Relaxed structures from a DFT study of one Cu atom on free-standing monolayer 1H-MoSe2 with a vacancy of one Mo and all its six Se neighbours

They can include metastable forms and reference structures, such as a clean host or a free molecule. Learned potentials proposed many of the starting structures, and made any amorphous part.

A slab (CuMo26Se48, net moment 1 μB), relaxed in r2SCAN+rVV10:
75
Lattice="14.8664 8.5831 0 -14.8664 8.5831 0 0 0 17" pbc="T T F"
Se -0.002 7.622 6.849
Se -6.603 13.351 6.849
Se 6.597 13.352 6.849
Se -1.603 4.635 6.86
Se 1.599 4.634 6.86
Se -4.904 4.702 6.857
Se 4.9 4.703 6.857
Se -10.059 7.644 6.856
Se -6.633 7.617 6.856
Se -3.288 7.62 6.856
Se 3.283 7.62 6.856
Se 6.628 7.618 6.856
Se 10.052 7.642 6.855
Se -11.872 10.306 6.857
Se 11.871 10.303 6.858
Se -8.349 10.476 6.86
Se -4.959 10.509 6.854
Se 4.954 10.51 6.854
Se 8.346 10.477 6.86
Se -1.621 10.57 6.855
Se 1.617 10.57 6.855
Se -3.209 13.459 6.864
Se 3.203 13.461 6.865
Se -0.003 13.735 6.853
Cu 0.025 0.121 8.5
Mo -1.371 2.732 8.5
Mo 1.37 2.731 8.5
Mo -4.809 2.779 8.5
Mo 4.807 2.78 8.5
Mo -6.592 5.687 8.5
Mo -3.269 5.678 8.5
Mo -0.002 5.678 8.5
Mo 3.265 5.678 8.5
Mo 6.588 5.688 8.5
Mo -11.821 8.388 8.5
Mo 11.813 8.383 8.5
Mo -8.326 8.572 8.5
Mo -4.96 8.582 8.5
Mo -1.633 8.616 8.5
Mo 1.628 8.616 8.5
Mo 4.956 8.583 8.5
Mo 8.321 8.572 8.5
Mo -6.645 11.443 8.5
Mo 6.641 11.444 8.5
Mo -3.285 11.491 8.5
Mo 3.28 11.492 8.5
Mo -0.001 11.606 8.5
Mo -4.918 14.321 8.5
Mo 4.913 14.322 8.5
Mo -1.678 14.626 8.5
Mo 1.671 14.628 8.5
Se -1.603 4.635 10.14
Se 1.599 4.634 10.14
Se -4.904 4.702 10.143
Se 4.9 4.703 10.143
Se -10.059 7.644 10.144
Se -6.633 7.617 10.143
Se -3.288 7.62 10.143
Se 3.283 7.62 10.143
Se 6.628 7.618 10.144
Se 10.052 7.642 10.145
Se -11.872 10.306 10.143
Se 11.871 10.303 10.142
Se -8.349 10.476 10.14
Se -4.959 10.509 10.146
Se 4.954 10.51 10.146
Se 8.345 10.477 10.14
Se -1.621 10.57 10.144
Se 1.617 10.57 10.145
Se -3.209 13.459 10.136
Se 3.203 13.461 10.135
Se -0.003 13.734 10.147
Se -0.002 7.622 10.151
Se -6.603 13.351 10.151
Se 6.597 13.352 10.151

A slab (CuMo26Se48, net moment 1 μB), relaxed in r2SCAN+rVV10:
75
Lattice="14.8664 8.5831 0 -14.8664 8.5831 0 0 0 17" pbc="T T F"
Se -10.021 7.63 6.845
Se -0.016 7.629 6.849
Se 6.599 13.35 6.848
Se 2.951 1.706 6.874
Se -3.042 1.758 6.864
Se -1.618 4.638 6.853
Se -4.922 4.72 6.857
Se 1.582 4.661 6.85
Se 4.889 4.7 6.857
Se 8.262 4.781 6.852
Se -6.625 7.631 6.853
Se -3.294 7.626 6.854
Se 3.277 7.62 6.855
Se 6.621 7.618 6.857
Se 10.047 7.662 6.852
Se -8.356 10.485 6.861
Se -4.957 10.528 6.857
Se 4.947 10.506 6.852
Se 8.323 10.483 6.858
Se -1.628 10.578 6.86
Se 1.614 10.566 6.858
Se 3.221 13.447 6.851
Se -3.207 13.489 6.861
Se 0.001 13.718 6.87
Mo -1.389 2.746 8.5
Mo -4.846 2.801 8.5
Mo 1.335 2.793 8.5
Mo 4.787 2.777 8.5
Mo -6.601 5.705 8.5
Mo -3.281 5.684 8.5
Mo -0.025 5.685 8.5
Mo 3.259 5.679 8.5
Mo 6.577 5.688 8.5
Mo 9.947 5.76 8.5
Mo -11.751 8.35 8.5
Mo 11.792 8.429 8.499
Mo -8.313 8.578 8.5
Mo -4.959 8.595 8.5
Mo -1.646 8.622 8.5
Mo 1.624 8.612 8.5
Mo 4.948 8.582 8.5
Mo 8.313 8.58 8.5
Cu 14.491 8.629 8.499
Mo 6.628 11.442 8.5
Mo -6.651 11.453 8.5
Mo -3.283 11.518 8.5
Mo 3.28 11.489 8.5
Mo -0.004 11.609 8.5
Mo 4.919 14.313 8.5
Mo -1.678 14.645 8.5
Mo 1.719 14.596 8.501
Se 2.951 1.705 10.125
Se -3.042 1.758 10.135
Se -1.618 4.638 10.146
Se -4.921 4.719 10.144
Se 1.582 4.661 10.149
Se 4.889 4.699 10.143
Se 8.262 4.781 10.148
Se -6.625 7.631 10.147
Se -3.294 7.626 10.146
Se 3.277 7.62 10.145
Se 6.621 7.618 10.143
Se 10.048 7.662 10.147
Se -8.356 10.485 10.14
Se -4.957 10.528 10.143
Se 4.947 10.506 10.149
Se 8.324 10.483 10.142
Se -1.628 10.578 10.141
Se 1.614 10.566 10.143
Se 3.221 13.447 10.149
Se -3.207 13.489 10.139
Se 0 13.717 10.131
Se -10.021 7.631 10.155
Se -0.016 7.629 10.151
Se 6.599 13.35 10.153

A slab (CuMo26Se48, net moment 3 μB), relaxed in r2SCAN+rVV10:
75
Lattice="14.8664 8.5831 0 -14.8664 8.5831 0 0 0 17" pbc="T T F"
Se -8.267 4.777 6.85
Se 8.27 4.777 6.85
Se 0.001 7.622 6.85
Se -2.973 1.72 6.854
Se 2.975 1.72 6.854
Se -1.6 4.634 6.86
Se 1.603 4.634 6.86
Se -4.902 4.703 6.858
Se 4.904 4.703 6.858
Se -6.625 7.623 6.855
Se -3.284 7.621 6.855
Se 3.286 7.621 6.856
Se 6.628 7.623 6.855
Se -10.054 7.658 6.86
Se 10.057 7.658 6.86
Se -8.344 10.483 6.859
Se -4.953 10.516 6.855
Se 4.955 10.516 6.855
Se 8.346 10.483 6.858
Se -1.617 10.574 6.858
Se 1.619 10.574 6.858
Se -3.208 13.468 6.861
Se 3.211 13.468 6.86
Se 0.001 13.737 6.854
Cu -0.003 0.011 8.5
Mo -1.358 2.73 8.5
Mo 1.361 2.731 8.5
Mo -4.807 2.78 8.5
Mo 4.81 2.78 8.5
Mo -9.952 5.75 8.5
Mo -6.59 5.694 8.5
Mo -3.267 5.678 8.5
Mo 0.001 5.676 8.5
Mo 3.27 5.678 8.5
Mo 6.593 5.694 8.5
Mo 9.954 5.75 8.5
Mo -11.824 8.4 8.5
Mo 11.828 8.4 8.5
Mo -8.316 8.58 8.5
Mo -4.954 8.587 8.5
Mo -1.631 8.616 8.5
Mo 1.633 8.616 8.5
Mo 4.957 8.587 8.5
Mo 8.319 8.58 8.5
Mo -6.641 11.45 8.5
Mo 6.644 11.45 8.5
Mo -3.279 11.502 8.5
Mo 3.282 11.502 8.5
Mo 0.001 11.618 8.5
Mo -1.68 14.631 8.5
Mo 1.684 14.629 8.5
Se -2.972 1.72 10.146
Se 2.975 1.72 10.146
Se -1.6 4.634 10.14
Se 1.603 4.634 10.14
Se -4.902 4.703 10.141
Se 4.904 4.703 10.142
Se -6.625 7.623 10.145
Se -3.284 7.621 10.145
Se 3.286 7.621 10.145
Se 6.628 7.623 10.144
Se -10.054 7.658 10.14
Se 10.057 7.658 10.14
Se -8.344 10.483 10.142
Se -4.953 10.516 10.145
Se 4.956 10.516 10.145
Se 8.346 10.483 10.141
Se -1.617 10.574 10.142
Se 1.62 10.574 10.142
Se -3.208 13.468 10.139
Se 3.211 13.468 10.14
Se 0.001 13.737 10.146
Se -8.267 4.777 10.15
Se 8.27 4.777 10.15
Se 0.001 7.622 10.15

A slab (Mo26Se48, net moment 2 μB), relaxed in r2SCAN+rVV10:
74
Lattice="14.8664 8.5831 0 -14.8664 8.5831 0 0 0 17" pbc="T T F"
Se -1.606 4.735 6.807
Se 1.595 4.72 6.816
Se 8.229 4.751 6.849
Se -9.981 7.603 6.815
Se 6.612 7.612 6.85
Se 9.975 7.607 6.815
Se -0.003 7.665 6.846
Se -4.969 10.503 6.85
Se 6.637 13.33 6.847
Se -3.292 13.419 6.815
Se 3.297 13.408 6.807
Se 2.961 1.709 6.942
Se -4.896 4.705 6.854
Se 4.89 4.699 6.858
Se -6.616 7.614 6.851
Se -3.293 7.637 6.85
Se 3.286 7.629 6.851
Se 11.884 10.302 6.921
Se -8.352 10.468 6.858
Se 4.967 10.496 6.85
Se 8.351 10.47 6.861
Se -1.624 10.581 6.861
Se 1.627 10.574 6.855
Se -0.002 13.726 6.921
Mo -4.819 2.795 8.5
Mo 4.822 2.784 8.5
Mo 1.327 2.948 8.5
Mo -1.36 2.965 8.5
Mo -6.571 5.69 8.5
Mo -3.273 5.705 8.5
Mo -0.007 5.731 8.5
Mo 3.261 5.697 8.5
Mo 6.567 5.69 8.5
Mo 9.907 5.72 8.5
Mo -11.648 8.258 8.5
Mo 11.636 8.297 8.5
Mo -8.303 8.559 8.5
Mo -4.959 8.586 8.5
Mo -1.647 8.631 8.5
Mo 1.642 8.63 8.5
Mo 4.956 8.578 8.5
Mo 8.298 8.555 8.5
Mo -6.655 11.425 8.5
Mo 6.651 11.424 8.5
Mo -3.309 11.491 8.5
Mo 3.304 11.48 8.5
Mo 0.01 11.597 8.5
Mo 4.96 14.295 8.5
Mo -1.864 14.513 8.5
Mo 1.888 14.506 8.5
Se 2.961 1.709 10.058
Se -4.896 4.705 10.146
Se 4.89 4.699 10.142
Se -6.616 7.614 10.149
Se -3.293 7.637 10.15
Se 3.286 7.629 10.149
Se 11.884 10.302 10.079
Se -8.352 10.468 10.142
Se 4.967 10.496 10.15
Se 8.351 10.47 10.139
Se -1.624 10.581 10.138
Se 1.627 10.574 10.145
Se -0.003 13.726 10.078
Se -1.606 4.735 10.193
Se 1.595 4.72 10.184
Se 8.229 4.751 10.151
Se -9.981 7.603 10.185
Se 6.612 7.612 10.15
Se 9.975 7.607 10.185
Se -0.003 7.666 10.153
Se -4.969 10.503 10.15
Se 6.637 13.33 10.153
Se -3.292 13.419 10.185
Se 3.297 13.408 10.193
